Relaxed structures: P-6m2 GaSe(0001) on Fm-3m ZrO2(111)

1 cell of GaSe(0001) on 1 of ZrO2(111), with [11-20] along [10-1]; the film is strained by −4.5% and −4.5% in the plane and +2.7% along its normal. The learned potential PET-MAD placed the film on the substrate, for up to three pairs of terminations. DFT then relaxed up to 6 Å on each side of the interface, with the rest of the substrate held and the rest of the film rigid, and the same atoms of each slab alone.

The interface (8 Ga, 14 O, 8 Se and 7 Zr atoms), relaxed in r2SCAN+rVV10:
37
Lattice="3.5926 0 0 -1.7963 3.1113 0 0 0 64.8" pbc="T T F"
O 0.003 2.074 6.751
Zr 1.795 3.103 7.545
O 1.798 1.035 8.285
O 1.797 3.109 9.693
Zr 1.792 1.035 10.438
O 0.001 2.072 11.167
O 1.796 1.037 12.637
Zr 0 2.074 13.37
O 0 0 14.104
O 0 2.074 15.57
Zr 0 0 16.304
O 1.796 1.037 17.037
O 0 0 18.504
Zr 1.796 1.037 19.237
O 0 2.074 19.971
O 1.797 1.037 21.442
Zr -0.003 2.072 22.176
O 0 0 22.915
O 0.002 2.074 24.327
Zr 3.587 0 25.063
O 1.8 1.037 25.837
Se -1.789 3.109 28.459
Ga 0.007 2.072 29.679
Ga 0.007 2.072 32.103
Se -1.789 3.109 33.337
Se 0.011 2.07 36.68
Ga 1.807 1.033 37.912
Ga 1.807 1.031 40.336
Se 0.01 2.068 41.569
Se -1.787 3.108 44.911
Ga 0.009 2.071 46.144
Ga 0.007 2.072 48.571
Se -1.789 3.109 49.804
Se 0.011 2.07 53.147
Ga 1.808 1.033 54.382
Ga 1.804 1.034 56.814
Se 0.008 2.072 58.048

The strained slab of P-6m2 GaSe(0001) alone (8 Ga and 8 Se atoms), relaxed in r2SCAN+rVV10:
16
Lattice="3.5926 0 0 -1.7963 3.1113 0 0 0 43.2" pbc="T T F"
Se -1.792 3.11 6.794
Ga 0.004 2.072 8.028
Ga 0.009 2.07 10.46
Se -1.788 3.108 11.694
Se 0.013 2.069 15.037
Ga 1.809 1.032 16.269
Ga 1.808 1.03 18.693
Se 0.012 2.067 19.926
Se -1.786 3.107 23.268
Ga 0.011 2.07 24.501
Ga 0.009 2.071 26.928
Se -1.788 3.108 28.161
Se 0.013 2.069 31.504
Ga 1.81 1.032 32.739
Ga 1.805 1.033 35.171
Se 0.01 2.071 36.406

The interface (8 Ga, 14 O, 8 Se and 7 Zr atoms), relaxed in r2SCAN+rVV10:
37
Lattice="3.5926 0 0 -1.7963 3.1113 0 0 0 64.8" pbc="T T F"
O 0.003 2.074 6.754
Zr 1.795 3.103 7.548
O 1.798 1.035 8.288
O 1.797 3.109 9.695
Zr 1.792 1.035 10.441
O 0.001 2.072 11.17
O 1.796 1.037 12.64
Zr 0 2.074 13.373
O 0 0 14.107
O 0 2.074 15.573
Zr 0 0 16.307
O 1.796 1.037 17.04
O 0 0 18.507
Zr 1.796 1.037 19.24
O 0 2.074 19.973
O 1.796 1.037 21.449
Zr 0 2.074 22.183
O 0 0 22.923
O 0 2.075 24.332
Zr 3.592 0 25.068
O 1.797 1.038 25.837
Se 0.003 0.002 28.454
Ga 0.003 2.076 29.674
Ga 0.004 2.075 32.098
Se 0.004 0 33.33
Se 1.799 1.04 36.672
Ga 0.003 0.004 37.904
Ga 0.001 0.004 40.332
Se 1.797 1.041 41.565
Se 0.005 0.002 44.908
Ga 0.005 2.076 46.14
Ga 0.004 2.074 48.564
Se 0.004 0 49.797
Se 1.799 1.04 53.139
Ga 0.004 0.003 54.372
Ga 0 0.005 56.804
Se 1.797 1.043 58.038

The strained slab of P-6m2 GaSe(0001) alone (8 Ga and 8 Se atoms), relaxed in r2SCAN+rVV10:
16
Lattice="3.5926 0 0 -1.7963 3.1113 0 0 0 43.2" pbc="T T F"
Se 0.004 0 6.795
Ga 0.003 2.075 8.03
Ga 0.007 2.073 10.461
Se 0.006 0 11.697
Se 1.802 1.04 15.038
Ga 0.006 0.003 16.271
Ga 0.004 0.004 18.698
Se 1.8 1.041 19.932
Se 0.007 0.002 23.275
Ga 0.007 2.076 24.507
Ga 0.007 2.074 26.931
Se 0.006 0 28.164
Se 1.802 1.04 31.506
Ga 0.006 0.003 32.739
Ga 0.002 0.005 35.171
Se 1.8 1.043 36.405
